Relaxed point defects in Cd4ZnS5 (R3m)

Each is one defect in a periodic cell, named by the atoms that it adds and removes. Nearby atoms may have rearranged, and its site needn't be the most stable one. Unless it was free, the lattice is the bulk crystal's, which may come from another functional.

One S vacancy (Cd28S34Zn7, charge -2), relaxed in r2SCAN:
69
Lattice="-8.156 -7.0633 0 2.039 -10.595 0 0 -2.3544 16.7909" pbc="T T T"
Cd -6.431 -11.195 0.011
Cd 0.327 -6.495 0.016
S -4.141 -14.088 2.214
S -6.13 -17.625 2.509
S -2.077 -10.579 2.514
S -4.109 -7.044 2.525
S -2.067 -3.518 2.524
S -6.146 -10.564 2.581
S -0.05 -7.076 2.587
Cd -4.198 -4.635 3.311
Cd -6.079 -15.234 3.364
Cd -4.122 -11.84 3.359
Cd -0.016 -11.743 3.398
Cd -6.141 -8.225 3.44
Cd -0.02 -4.716 3.447
Cd -2.081 -8.237 3.457
S -4.073 -4.697 5.927
S -6.103 -15.3 5.958
S -4.076 -11.785 5.959
S 0.011 -11.749 5.972
S -6.115 -8.234 6.008
S -2.058 -8.243 6.022
S -0.014 -4.709 6.013
Zn -4.057 -16.465 6.63
Zn -6.116 -12.959 6.639
Zn -2.025 -12.945 6.62
Zn 0.009 -9.4 6.649
Zn 0.005 -2.355 6.643
Zn -4.083 -9.44 6.661
Zn -2.036 -5.89 6.678
S -1.996 -12.945 8.947
S -4.049 -16.479 8.955
S -6.13 -12.968 8.972
S -4.067 -9.437 8.996
S -0.001 -9.401 8.985
S -1.995 -5.908 9.027
S 0.013 -2.37 8.966
Cd -6.105 -17.662 9.87
Cd -4.054 -14.111 9.868
Cd -6.11 -10.618 9.922
Cd -2.021 -10.612 9.948
Cd -4.064 -7.07 9.928
Cd -2.021 -3.536 9.939
Cd 0.045 -7.092 10.063
S -6.086 -17.688 12.368
S -4.03 -14.127 12.363
S -6.086 -10.631 12.443
S -2.034 -10.628 12.478
S -4.017 -7.072 12.456
S -1.967 -3.524 12.468
S 0.228 -7.212 12.592
Cd -2.01 -15.278 13.379
Cd -4.073 -11.842 13.448
Cd 0.066 -11.74 13.438
Cd -6.104 -8.261 13.371
Cd -1.95 -8.246 13.413
Cd 0.044 -4.808 13.397
Cd -5.76 -15.503 13.786
S -2.047 -15.18 15.906
S -2.111 -8.336 15.93
S -6.12 -8.183 15.892
S -0.025 -4.696 15.914
S -4.322 -11.997 15.968
S 0.041 -11.435 15.961
Cd -4.514 -16.165 16.128
Cd 1.995 -12.898 16.717
Cd -2.002 -12.77 16.726
Cd -2.113 -5.923 16.735
Cd -4.192 -9.573 16.751

One S vacancy (Cd28S34Zn7, charge +1, atomic moments summing to 0.4 μB), relaxed in r2SCAN:
69
Lattice="-8.156 -7.0633 0 2.039 -10.595 0 0 -2.3544 16.7909" pbc="T T T"
Cd -6.113 -17.639 0.067
Cd -4.104 -14.141 0.06
Cd 0.029 -7.074 0.058
S -6.113 -10.589 2.506
S -2.04 -10.597 2.513
S -4.065 -7.065 2.509
S -2.037 -3.536 2.496
S -6.113 -17.565 2.609
S -4.159 -14.181 2.602
S 0.089 -7.116 2.601
Cd -4.074 -11.801 3.364
Cd 0.023 -11.77 3.357
Cd -6.126 -8.231 3.373
Cd -2.013 -8.233 3.381
Cd -4.092 -4.702 3.365
Cd 0.005 -4.732 3.358
Cd -6.114 -15.308 3.869
S -0.068 -11.845 5.94
S -0.015 -4.61 5.946
S -4.03 -11.73 5.95
S -6.104 -8.312 5.951
S -2.109 -8.235 5.963
S -3.976 -4.733 5.951
Zn -2.054 -13.022 6.681
Zn -6.105 -12.356 6.735
Zn -0.523 -9.728 6.738
Zn -4.084 -9.429 6.665
Zn -5.594 -6.195 6.73
Zn -1.951 -5.876 6.685
Zn -0.043 -2.3 6.689
S -4.096 -16.461 8.908
S -6.123 -12.966 8.916
S 0.022 -9.403 8.914
S -2.022 -12.921 8.976
S -4.08 -9.416 8.979
S -2.071 -5.881 8.979
S 0.006 -2.379 8.984
Cd -6.114 -17.688 9.87
Cd -4.052 -14.104 9.868
Cd -6.101 -10.618 9.926
Cd -2.021 -10.559 9.925
Cd -4.119 -7.065 9.926
Cd -0.031 -7.047 9.873
Cd -2.043 -3.532 9.925
S -6.117 -17.649 12.386
S -4.092 -14.126 12.386
S -6.121 -10.596 12.428
S -2.027 -10.584 12.429
S -4.092 -7.06 12.434
S 0.002 -7.062 12.392
S -2.047 -3.526 12.441
Cd -6.119 -15.305 13.344
Cd -4.07 -11.777 13.332
Cd -2.059 -15.292 13.354
Cd 0.017 -11.763 13.362
Cd -6.136 -8.241 13.361
Cd -2.037 -8.227 13.351
Cd -0.006 -4.717 13.352
S -6.116 -15.308 15.87
S -2.075 -15.316 15.884
S -4.072 -11.773 15.854
S 0.016 -11.767 15.887
S -2.006 -8.253 15.88
S -6.124 -8.236 15.886
S -0.002 -4.676 15.881
Cd -2.043 -5.884 16.741
Cd -2.03 -12.95 16.763
Cd -6.119 -12.948 16.755
Cd -4.071 -9.415 16.757

One S vacancy (Cd28S34Zn7, charge -1, atomic moments summing to 0.5 μB), relaxed in r2SCAN:
69
Lattice="-8.156 -7.0633 0 2.039 -10.595 0 0 -2.3544 16.7909" pbc="T T T"
S -4.148 -14.083 2.248
S -6.133 -17.636 2.516
S -6.155 -10.601 2.494
S -2.072 -10.567 2.515
S -4.114 -7.043 2.518
S -0.018 -7.044 2.51
S -2.081 -3.513 2.523
Cd -4.194 -4.645 3.341
Cd -6.093 -15.246 3.386
Cd -4.121 -11.815 3.376
Cd -0.025 -11.744 3.427
Cd -6.142 -8.261 3.415
Cd -2.054 -8.209 3.428
Cd -0.031 -4.702 3.452
S -4.081 -4.701 5.938
S -6.107 -15.299 5.962
S -4.078 -11.784 5.955
S 0.003 -11.758 5.992
S -6.114 -8.246 5.982
S -2.042 -8.235 5.994
S -0.006 -4.702 6.01
Zn -4.063 -16.479 6.629
Zn -6.11 -12.958 6.647
Zn -2.035 -12.951 6.638
Zn -4.075 -9.436 6.639
Zn 0.009 -9.405 6.658
Zn -2.033 -5.888 6.67
Zn 0.01 -2.346 6.662
S -4.052 -16.489 8.962
S -6.117 -12.966 8.983
S -2.023 -12.963 8.972
S -4.059 -9.432 8.974
S 0.007 -9.41 8.995
S -1.989 -5.905 9.017
S 0.016 -2.346 8.991
Cd -6.099 -17.643 9.918
Cd -4.07 -14.138 9.91
Cd -6.101 -10.609 9.9
Cd -2.023 -10.615 9.926
Cd -4.054 -7.073 9.909
Cd -2.019 -3.536 9.919
Cd 0.048 -7.091 10.03
S -6.081 -17.637 12.442
S -4.068 -14.154 12.434
S -6.089 -10.621 12.434
S -4.017 -7.073 12.447
S -2.026 -10.627 12.465
S -1.977 -3.529 12.46
S 0.197 -7.187 12.581
Cd -2.003 -15.291 13.372
Cd -4.065 -11.82 13.417
Cd 0.058 -11.756 13.414
Cd -6.091 -8.262 13.358
Cd -1.966 -8.252 13.395
Cd 0.041 -4.782 13.384
Cd -5.887 -15.423 13.789
S -2.124 -15.204 15.902
S -4.295 -11.923 15.947
S 0.061 -11.525 15.95
S -2.034 -8.319 15.928
S -6.143 -8.135 15.887
S -0.007 -4.766 15.917
Cd -4.551 -16.165 16.327
Cd -6.314 -13.511 16.722
Cd -2.021 -12.791 16.742
Cd 0.36 -8.992 16.738
Cd -0.003 -2.363 16.745
Cd -4.165 -9.491 16.756
Cd -2.15 -5.906 16.751

One Cd vacancy (Cd27S35Zn7, charge -1, atomic moments summing to 0.7 μB), relaxed in r2SCAN:
69
Lattice="-8.156 -7.0633 0 2.039 -10.595 0 0 -2.3544 16.7909" pbc="T T T"
S -6.122 -17.658 2.534
S -4.077 -14.126 2.536
S -6.119 -10.595 2.53
S -2.044 -10.594 2.533
S -4.073 -7.063 2.531
S -0.002 -7.059 2.537
S -2.043 -3.532 2.53
Cd -6.118 -15.305 3.48
Cd -4.08 -11.773 3.479
Cd -0.005 -11.774 3.48
Cd -6.116 -8.239 3.469
Cd -2.036 -8.242 3.482
Cd -4.078 -4.714 3.482
Cd -0.001 -4.705 3.48
S -6.122 -15.291 6.007
S -4.08 -11.766 6.02
S -0.011 -11.777 6.01
S -6.112 -8.245 5.999
S -2.037 -8.232 6.019
S -4.087 -4.712 6.024
S -0.002 -4.705 6.023
Zn -4.091 -16.495 6.745
Zn -6.113 -12.962 6.693
Zn -2.026 -12.951 6.692
Zn -4.079 -9.403 6.691
Zn -2.037 -5.89 6.692
Zn 0.007 -2.344 6.742
Zn 0 -9.418 6.778
S -4.229 -16.58 9.022
S -2.071 -12.973 9.013
S -6.146 -12.931 9.014
S 0.215 -9.556 9.033
S -4.037 -9.423 9.009
S -2.024 -5.864 9.019
S 0.02 -2.18 9.021
Cd -1.909 -10.552 9.849
Cd -0.005 -7.218 9.844
Cd -4.157 -7.019 9.849
Cd -4.126 -14.225 9.871
Cd -6.165 -10.528 9.865
Cd -1.965 -3.453 9.87
S -6.106 -17.667 12.217
S -4.103 -14.139 12.418
S -6.107 -10.576 12.417
S -2.021 -10.615 12.41
S -4.078 -7.074 12.408
S 0.017 -7.069 12.404
S -2.039 -3.511 12.419
Cd -6.129 -15.437 13.286
Cd -2.042 -15.308 13.3
Cd -4.073 -11.775 13.303
Cd 0.112 -11.703 13.29
Cd -2.03 -8.252 13.297
Cd -6.211 -8.175 13.288
Cd 0.007 -4.71 13.297
S -6.117 -15.299 15.855
S -2.043 -15.306 15.857
S -4.079 -11.772 15.858
S -0.005 -11.772 15.858
S -6.11 -8.242 15.857
S -2.032 -8.241 15.854
S -0.003 -4.702 15.855
Cd -6.116 -20.003 16.783
Cd -4.086 -16.486 16.784
Cd -2.039 -12.952 16.782
Cd -6.122 -12.95 16.778
Cd -4.071 -9.417 16.779
Cd 0.008 -9.421 16.785
Cd -2.039 -5.888 16.778

One interstitial S atom (Cd28S36Zn7, charge -2), loosely relaxed in r2SCAN:
71
Lattice="-8.156 -7.0633 0 2.039 -10.595 0 0 -2.3544 16.7909" pbc="T T T"
Cd -6.1 -10.588 0.031
Cd -8.15 -7.061 0.013
Cd -4.093 -7.042 0.013
Cd -2.038 -3.521 0.007
Cd 0.003 -7.057 0.05
S -6.117 -17.653 2.519
S -4.065 -14.126 2.483
S -6.095 -10.574 2.532
S -2.049 -10.581 2.489
S -4.087 -7.04 2.517
S 0.001 -7.05 2.537
S -2.028 -3.507 2.505
Cd -4.065 -11.781 3.48
Cd -0.011 -11.751 3.472
Cd -6.115 -8.222 3.533
Cd -4.069 -4.689 3.476
Cd -6.108 -15.293 3.564
Cd -2.045 -8.231 3.565
Cd 0.01 -4.688 3.565
S -5.445 -15.635 5.923
S -2.702 -8.602 5.927
S 0.055 -4.008 5.946
S -4.198 -12.073 5.995
S -0.197 -11.522 5.993
S 0.002 -7.112 5.983
S -3.737 -4.68 5.987
S -6.128 -8.22 6.053
Zn -6.039 -13.505 6.643
Zn -2.036 -12.962 6.613
Zn -4.446 -9.818 6.623
Zn -5.586 -5.983 6.632
Zn -1.564 -5.559 6.632
Zn -0.156 -1.88 6.627
Zn -0.583 -9.236 6.656
S -3.954 -16.497 8.99
S -6.098 -13.017 8.972
S -2.041 -12.959 8.963
S -4.166 -9.524 8.99
S -0.084 -9.439 8.974
S -2.006 -5.841 8.964
S -0.05 -2.247 8.992
Cd -6.096 -17.547 9.797
Cd -6.237 -10.647 9.811
Cd -3.99 -7.151 9.804
Cd -0.009 -7.086 9.818
Cd -4.056 -14.154 9.874
Cd -2.095 -10.624 9.888
Cd -2.032 -3.508 9.87
S -6.113 -17.624 12.373
S -4.076 -14.128 12.426
S -6.146 -10.61 12.381
S -2.047 -10.603 12.436
S -4.053 -7.089 12.378
S -0.003 -7.069 12.397
S -2.033 -3.517 12.422
Cd -6.126 -15.294 13.341
Cd -2.03 -15.331 13.291
Cd -4.105 -11.767 13.322
Cd 0.025 -11.752 13.32
Cd -6.121 -8.244 13.269
Cd -2.026 -8.245 13.344
Cd -0.007 -4.727 13.332
S -2.029 -15.301 15.822
S -6.125 -8.238 15.811
S -6.119 -15.294 15.867
S -4.08 -11.753 15.85
S 0.011 -11.755 15.853
S -2.036 -8.237 15.869
S 0.013 -4.708 15.859
Cd -4.064 -16.482 16.773
Cd -2.034 -12.948 16.775

One interstitial S atom (Cd28S36Zn7, charge -1, atomic moments summing to 0.7 μB), loosely relaxed in r2SCAN:
71
Lattice="-8.156 -7.0633 0 2.039 -10.595 0 0 -2.3544 16.7909" pbc="T T T"
Cd -6.137 -10.573 0.019
Cd 2.02 -10.554 0.029
Cd -4.117 -7.024 0.018
Cd -2.064 -3.502 0.02
S -4.091 -14.063 2.423
S -6.135 -10.544 2.536
S -2.076 -10.542 2.514
S -4.118 -6.996 2.535
S -0.062 -6.997 2.473
S -2.086 -3.493 2.534
S -6.157 -17.593 2.559
Cd -0.045 -11.73 3.446
Cd -6.177 -15.221 3.488
Cd -4.102 -11.761 3.468
Cd -6.142 -8.188 3.478
Cd -2.073 -8.193 3.487
Cd -0.031 -4.659 3.483
Cd -4.161 -4.642 3.518
S -4.987 -15.013 5.72
S 0.442 -7.563 5.909
S -4.068 -11.751 6.005
S -0.122 -11.715 5.991
S -2.474 -8.332 5.986
S -6.199 -8.213 6.015
S -3.742 -4.756 6.012
S 0.083 -4.412 5.983
Zn -6.063 -13.01 6.646
Zn -2.051 -13.025 6.621
Zn -1.633 -6.035 6.574
Zn -0.102 -2.199 6.646
Zn -4.327 -9.519 6.685
Zn -0.48 -9.49 6.711
Zn -5.721 -5.985 6.702
S -1.985 -5.956 8.921
S -4.029 -16.541 9.006
S -6.119 -12.991 8.982
S -2.058 -13.006 8.959
S -4.145 -9.488 9.022
S -0.088 -9.51 9.018
S -0.036 -2.348 8.984
Cd -2.047 -3.607 9.814
Cd -6.129 -17.664 9.854
Cd -4.087 -14.178 9.862
Cd -2.116 -10.684 9.926
Cd -6.191 -10.648 9.896
Cd -4.013 -7.122 9.864
Cd 0.012 -7.143 9.857
S -6.132 -17.651 12.399
S -4.095 -14.13 12.406
S -6.154 -10.61 12.432
S -4.081 -7.072 12.403
S -0.02 -7.07 12.407
S -2.041 -3.54 12.365
S -2.071 -10.618 12.455
Cd -6.136 -15.303 13.324
Cd -2.039 -15.303 13.291
Cd -0.001 -11.792 13.315
Cd -2.051 -8.25 13.334
Cd -6.132 -8.243 13.31
Cd -4.117 -11.79 13.357
Cd -0.036 -4.727 13.352
S -6.142 -15.266 15.844
S -2.026 -15.254 15.816
S -0.012 -11.743 15.847
S -6.147 -8.212 15.841
S -4.104 -11.738 15.881
S -2.083 -8.204 15.858
S -0.022 -4.673 15.883
Cd -4.069 -16.43 16.723
Cd -2.051 -12.916 16.785
Cd -0.034 -9.379 16.763

Cd in place of one S atom (Cd29S34Zn7, charge +2), relaxed in r2SCAN:
70
Lattice="-8.156 -7.0633 0 2.039 -10.595 0 0 -2.3544 16.7909" pbc="T T T"
Cd -4.079 -14.127 0.01
Cd -0.002 -7.06 0.016
Cd -0.001 -0.009 0.015
S -6.112 -10.587 2.49
S -2.045 -10.591 2.495
S -4.072 -7.071 2.494
S -2.038 -3.534 2.5
S -6.122 -17.655 2.582
S -4.08 -14.134 2.577
S 0.004 -7.058 2.583
Cd -6.116 -15.305 3.425
Cd -4.084 -11.754 3.374
Cd -0.03 -11.786 3.368
Cd -2.052 -8.258 3.392
Cd -6.093 -8.247 3.38
Cd -4.054 -4.734 3.372
Cd 0.011 -4.676 3.373
S -0.079 -11.844 5.943
S -4.021 -11.724 5.949
S -3.956 -4.735 5.946
S -0.012 -4.593 5.95
S -6.107 -8.321 5.955
S -2.121 -8.224 5.965
Cd -6.109 -15.299 6.402
Zn -2.044 -13.029 6.687
Zn -4.086 -9.431 6.67
Zn -1.94 -5.859 6.694
Zn -0.062 -2.288 6.697
Zn -6.096 -12.262 6.758
Zn -0.606 -9.76 6.756
Zn -5.493 -6.249 6.756
S -4.126 -16.448 8.892
S -6.12 -12.997 8.902
S 0.054 -9.385 8.895
S -2.013 -12.91 8.978
S -4.081 -9.42 8.984
S -2.083 -5.887 8.983
S 0.011 -2.39 8.984
Cd -6.114 -17.719 9.908
Cd -4.024 -14.094 9.899
Cd -6.1 -10.621 9.946
Cd -2.018 -10.556 9.94
Cd -4.122 -7.072 9.945
Cd -0.051 -7.034 9.912
Cd -2.043 -3.537 9.935
S -6.114 -17.651 12.404
S -4.093 -14.133 12.395
S -6.123 -10.601 12.436
S -2.019 -10.584 12.431
S -4.096 -7.061 12.437
S 0.007 -7.065 12.408
S -2.048 -3.526 12.44
Cd -4.066 -11.78 13.323
Cd -6.118 -15.31 13.359
Cd -2.054 -15.296 13.351
Cd 0.019 -11.77 13.367
Cd -6.133 -8.246 13.37
Cd -2.037 -8.23 13.351
Cd -0.013 -4.717 13.353
S -4.075 -11.773 15.844
S -6.119 -15.316 15.883
S -2.055 -15.304 15.876
S 0.016 -11.761 15.894
S -6.131 -8.236 15.895
S -2.029 -8.242 15.875
S -0.002 -4.701 15.877
Cd -6.11 -12.952 16.736
Cd -2.035 -12.942 16.74
Cd -4.078 -9.424 16.736
Cd -2.044 -5.884 16.748

Cd in place of one S atom (Cd29S34Zn7, charge +4), relaxed in r2SCAN:
70
Lattice="-8.156 -7.0633 0 2.039 -10.595 0 0 -2.3544 16.7909" pbc="T T T"
S -6.125 -17.732 2.539
S -4.013 -14.099 2.53
S -6.112 -10.572 2.49
S -2.058 -10.604 2.494
S -4.058 -7.08 2.508
S -0.051 -7.022 2.537
S -2.04 -3.535 2.516
Cd -6.113 -15.311 2.743
Cd -0.057 -11.789 3.346
Cd -4.041 -4.755 3.348
Cd 0.023 -4.655 3.343
Cd -4.106 -11.739 3.355
Cd -2.047 -8.287 3.36
Cd -6.07 -8.239 3.362
S -0.104 -11.847 5.936
S -4.021 -11.723 5.947
S -2.121 -8.216 5.948
S -3.953 -4.754 5.938
S -0.018 -4.578 5.933
S -6.11 -8.317 5.953
Zn -2.058 -13.052 6.631
Zn -4.083 -9.423 6.576
Zn -1.931 -5.857 6.639
Zn -0.083 -2.278 6.636
Zn -6.11 -12.094 6.759
Zn -0.743 -9.83 6.759
Zn -5.378 -6.32 6.763
Cd -6.112 -15.298 8.098
S -4.09 -16.497 8.92
S -6.108 -12.949 8.918
S -1.979 -12.91 8.928
S -4.067 -9.414 8.918
S 0.001 -9.401 8.913
S -2.107 -5.85 8.936
S 0.002 -2.427 8.931
Cd -3.87 -14.045 10.045
Cd -2.195 -10.674 10.034
Cd -6.092 -10.396 10.033
Cd -3.941 -7.164 10.03
Cd -0.177 -6.919 10.045
Cd -2.04 -3.53 9.964
Cd -6.157 -17.883 10.051
S -2.039 -3.518 12.435
S -6.112 -17.653 12.477
S -4.092 -14.119 12.471
S -6.11 -10.621 12.464
S -2.004 -10.568 12.465
S -4.129 -7.054 12.462
S 0 -7.078 12.469
Cd -6.118 -15.306 13.413
Cd -2.027 -15.285 13.378
Cd -4.042 -11.757 13.395
Cd 0.013 -11.786 13.422
Cd -6.135 -8.275 13.434
Cd -2.074 -8.211 13.394
Cd -0.023 -4.712 13.378
S -6.115 -15.329 15.909
S -2.007 -15.283 15.87
S -4.074 -11.772 15.881
S 0.023 -11.757 15.919
S -6.137 -8.236 15.928
S -2.075 -8.23 15.882
S 0.005 -4.749 15.869
Cd -4.024 -16.453 16.742
Cd -6.101 -12.965 16.742
Cd -2.03 -12.936 16.747
Cd -0.046 -9.387 16.75
Cd -4.093 -9.431 16.763
Cd -2.038 -5.888 16.776
Cd -0.003 -2.422 16.751

Cd in place of one S atom (Cd29S34Zn7, charge -2), loosely relaxed in r2SCAN:
70
Lattice="-8.156 -7.0633 0 2.039 -10.595 0 0 -2.3544 16.7909" pbc="T T T"
Cd -3.848 -14.086 0.203
Cd -6.578 -11.06 0.175
Cd 0.032 -6.395 0.16
S -6.105 -17.637 2.497
S -2.011 -10.598 2.495
S -4.061 -7.102 2.506
S -1.977 -3.55 2.5
S -6.089 -10.558 2.666
S -0.031 -7.095 2.658
S -3.957 -14.172 2.758
Cd -6.094 -15.302 3.443
Cd 0.027 -11.783 3.388
Cd -4.034 -11.766 3.451
Cd -2.065 -8.287 3.491
Cd -6.117 -8.191 3.465
Cd -3.941 -4.782 3.489
Cd 0.039 -4.727 3.495
S 0.024 -11.773 5.948
S -6.121 -15.314 6.006
S -4.056 -11.763 6.015
S -6.116 -8.241 6.018
S -2.058 -8.246 6.037
S -4.054 -4.716 6.028
S -0.001 -4.731 6.027
Zn -4.068 -16.484 6.632
Zn -6.096 -12.957 6.633
Zn -2 -12.944 6.619
Zn -0.004 -9.433 6.633
Zn 0.007 -2.382 6.621
Zn -4.076 -9.432 6.685
Zn -2.043 -5.887 6.667
S -4.076 -16.478 8.943
S -6.104 -12.946 8.948
S -1.959 -12.898 8.93
S 0.012 -2.437 8.928
S -4.08 -9.419 9.01
S -0.024 -9.433 8.95
S -2.105 -5.845 8.972
Cd -6.118 -17.726 9.748
Cd -4.004 -14.092 9.771
Cd -0.04 -7.042 9.757
Cd -6.106 -10.618 9.943
Cd -4.101 -7.061 9.934
Cd -2.042 -10.592 9.973
Cd -2.028 -3.516 9.974
S -6.146 -17.763 12.227
S -0.174 -6.969 12.245
S -4.045 -14.083 12.252
S -4.109 -7.037 12.446
S -0.027 -14.047 12.487
S -6.119 -10.581 12.455
S -2.106 -10.615 12.494
Cd -6.235 -15.278 12.995
Cd -2.099 -15.268 13.374
Cd -6.17 -8.19 13.388
Cd -2.052 -8.237 13.385
Cd -0.022 -4.703 13.37
Cd -4.15 -11.852 13.451
Cd 0.016 -11.669 13.45
Cd -5.785 -15.621 15.505
S -1.843 -15.164 15.886
S -6.039 -8.267 15.906
S -2.27 -8.322 15.899
S 0.029 -4.562 15.887
S -4.314 -12.15 15.961
S 0.011 -11.338 15.973
Cd -1.967 -12.778 16.711
Cd 1.971 -12.767 16.713
Cd -4.213 -9.758 16.732
Cd -1.954 -5.926 16.705

Cd in place of one S atom (Cd29S34Zn7, charge +1, atomic moments summing to 0.5 μB), relaxed in r2SCAN:
70
Lattice="-8.156 -7.0633 0 2.039 -10.595 0 0 -2.3544 16.7909" pbc="T T T"
S -6.12 -17.722 2.534
S -4.043 -14.114 2.54
S -6.111 -10.585 2.508
S -2.041 -10.595 2.526
S -4.081 -7.065 2.515
S -0.042 -7.035 2.543
S -2.04 -3.524 2.523
Cd -6.125 -15.325 3.13
Cd -4.09 -11.751 3.431
Cd -4.048 -4.734 3.445
Cd 0.012 -4.668 3.428
Cd -0.033 -11.785 3.464
Cd -2.065 -8.26 3.452
Cd -6.082 -8.249 3.464
S -4.04 -11.753 5.987
S -0.065 -11.769 6.007
S -6.123 -8.293 6.005
S -2.207 -8.207 5.991
S -3.922 -4.708 5.982
S -0.017 -4.594 5.983
Cd -6.128 -15.461 6.104
Zn -5.804 -5.99 6.624
Zn -2.019 -13.007 6.694
Zn -0.386 -9.493 6.666
Zn -4.137 -9.425 6.69
Zn -1.987 -5.881 6.7
Zn -0.045 -2.263 6.691
Zn -6.13 -12.324 6.788
S -4.048 -16.507 8.941
S 0.01 -9.435 8.949
S -6.109 -12.987 8.954
S -2.024 -12.946 8.993
S -4.078 -9.449 9.004
S -2.039 -5.897 9.002
S 0.012 -2.376 8.995
Cd -6.091 -17.678 9.882
Cd -4.036 -14.163 9.877
Cd -6.11 -10.617 9.949
Cd -2.024 -10.6 9.936
Cd -4.071 -7.096 9.932
Cd -0.019 -7.09 9.892
Cd -2.032 -3.541 9.915
S -6.109 -17.661 12.408
S -4.084 -14.134 12.401
S -2.024 -10.599 12.45
S -4.072 -7.072 12.448
S 0.015 -7.076 12.412
S -2.038 -3.532 12.435
S -6.116 -10.604 12.454
Cd -6.108 -15.317 13.345
Cd -2.045 -15.303 13.332
Cd -4.065 -11.789 13.337
Cd -2.022 -8.241 13.348
Cd -0.008 -4.729 13.336
Cd 0.022 -11.776 13.355
Cd -6.119 -8.242 13.355
S -6.115 -15.317 15.879
S -2.03 -15.288 15.864
S -4.073 -11.776 15.866
S 0.013 -11.763 15.89
S -6.127 -8.235 15.888
S -2.053 -8.231 15.875
S 0.002 -4.729 15.864
Cd -4.054 -16.469 16.772
Cd -6.108 -12.958 16.76
Cd -2.032 -12.941 16.778
Cd -4.085 -9.426 16.769
Cd -0.021 -9.401 16.773
Cd -2.043 -5.88 16.782
Cd 0.002 -2.387 16.766

Cd in place of one S atom (Cd29S34Zn7, charge +3, atomic moments summing to 0.5 μB), relaxed in r2SCAN:
70
Lattice="-8.156 -7.0633 0 2.039 -10.595 0 0 -2.3544 16.7909" pbc="T T T"
Cd -2.04 -3.535 -0.001
S -6.125 -17.731 2.543
S -4.014 -14.102 2.536
S -6.114 -10.575 2.504
S -2.056 -10.607 2.509
S -4.06 -7.079 2.521
S -0.052 -7.024 2.542
S -2.04 -3.536 2.534
Cd -6.112 -15.311 2.842
Cd -0.053 -11.789 3.39
Cd -4.106 -11.744 3.393
Cd -2.048 -8.287 3.401
Cd -6.073 -8.24 3.404
Cd -4.044 -4.754 3.396
Cd 0.022 -4.66 3.39
S -0.086 -11.836 5.967
S -4.023 -11.729 5.971
S -6.111 -8.306 5.982
S -2.115 -8.225 5.978
S -3.964 -4.741 5.972
S -0.016 -4.595 5.969
Zn -4.089 -9.426 6.632
Zn -2.05 -13.03 6.683
Zn -1.946 -5.868 6.689
Zn -0.067 -2.287 6.685
Zn -6.106 -12.222 6.773
Zn -0.621 -9.764 6.774
Zn -5.495 -6.243 6.775
Cd -6.11 -15.291 7.451
S -4.143 -16.447 8.942
S -6.118 -13.012 8.94
S 0.07 -9.372 8.935
S -2.004 -12.908 8.976
S -4.075 -9.418 8.957
S -2.096 -5.873 8.981
S 0.014 -2.405 8.975
Cd -6.125 -17.795 10.008
Cd -3.962 -14.064 10.004
Cd -2.082 -10.595 9.981
Cd -6.09 -10.539 9.986
Cd -4.057 -7.11 9.981
Cd -0.113 -6.985 10.004
Cd -2.04 -3.531 9.951
S -2.013 -10.575 12.449
S -4.116 -7.056 12.449
S -2.038 -3.52 12.439
S -6.115 -17.656 12.468
S -4.085 -14.122 12.464
S -6.114 -10.613 12.454
S -0.001 -7.073 12.462
Cd -6.117 -15.306 13.393
Cd -2.028 -15.293 13.365
Cd -4.053 -11.761 13.372
Cd 0.007 -11.78 13.398
Cd -6.129 -8.264 13.405
Cd -2.066 -8.221 13.371
Cd -0.016 -4.712 13.367
S -6.116 -15.325 15.905
S -2.011 -15.286 15.872
S -4.074 -11.771 15.876
S 0.017 -11.759 15.911
S -6.135 -8.239 15.915
S -2.075 -8.229 15.876
S 0.001 -4.745 15.873
Cd -4.031 -16.459 16.747
Cd -6.103 -12.961 16.751
Cd -2.033 -12.938 16.758
Cd -4.092 -9.431 16.771
Cd -0.045 -9.39 16.753
Cd -0.004 -2.413 16.754

Cd in place of one S atom (Cd29S34Zn7, charge -1, atomic moments summing to 0.5 μB), relaxed in r2SCAN:
70
Lattice="-8.156 -7.0633 0 2.039 -10.595 0 0 -2.3544 16.7909" pbc="T T T"
Cd -3.73 -14.188 0.127
Cd -6.589 -11.032 0.185
Cd 0.03 -6.398 0.191
S -6.103 -17.64 2.504
S -2.013 -10.595 2.5
S -4.065 -7.092 2.511
S -1.991 -3.548 2.504
S -3.991 -14.155 2.648
S -6.099 -10.564 2.664
S -0.032 -7.089 2.667
Cd -6.097 -15.305 3.448
Cd -4.038 -11.765 3.45
Cd 0.027 -11.781 3.401
Cd -2.069 -8.284 3.5
Cd -6.114 -8.196 3.474
Cd -3.978 -4.76 3.474
Cd 0.026 -4.721 3.516
S -6.112 -15.31 6.004
S -4.059 -11.773 6.009
S 0.022 -11.768 5.956
S -6.114 -8.242 6.022
S -2.057 -8.246 6.041
S -4.058 -4.716 6.012
S -0.005 -4.727 6.042
Zn -4.067 -16.488 6.636
Zn -6.1 -12.955 6.642
Zn -2 -12.942 6.619
Zn -0.002 -9.428 6.639
Zn 0.005 -2.376 6.627
Zn -4.075 -9.435 6.682
Zn -2.044 -5.889 6.681
S -4.075 -16.477 8.949
S -1.964 -12.901 8.931
S 0.008 -2.427 8.937
S -6.119 -12.945 8.96
S -4.081 -9.424 9.007
S -0.026 -9.42 8.96
S -2.092 -5.852 8.993
Cd -6.125 -17.717 9.739
Cd -4.014 -14.087 9.749
Cd -0.037 -7.044 9.81
Cd -6.109 -10.612 9.936
Cd -4.102 -7.067 9.919
Cd -2.043 -10.591 9.96
Cd -2.033 -3.512 9.965
S -6.155 -17.782 12.236
S -4.014 -14.054 12.247
S -0.104 -7.012 12.326
S -4.102 -7.037 12.443
S -0.025 -14.054 12.484
S -6.126 -10.579 12.455
S -2.106 -10.61 12.49
Cd -6.122 -15.322 12.906
Cd -2.09 -15.273 13.358
Cd -6.159 -8.191 13.368
Cd -2.059 -8.242 13.386
Cd -0.024 -4.695 13.363
Cd -4.152 -11.823 13.452
Cd -0.008 -11.683 13.453
Cd -5.782 -15.617 15.493
S -1.866 -15.135 15.878
S -6.07 -8.295 15.893
S -2.257 -8.311 15.905
S 0 -4.581 15.883
S -4.328 -12.13 15.962
S 0.018 -11.335 15.971
Cd 1.941 -12.797 16.738
Cd -1.98 -12.74 16.733
Cd -1.982 -5.917 16.724
Cd -4.203 -9.743 16.756
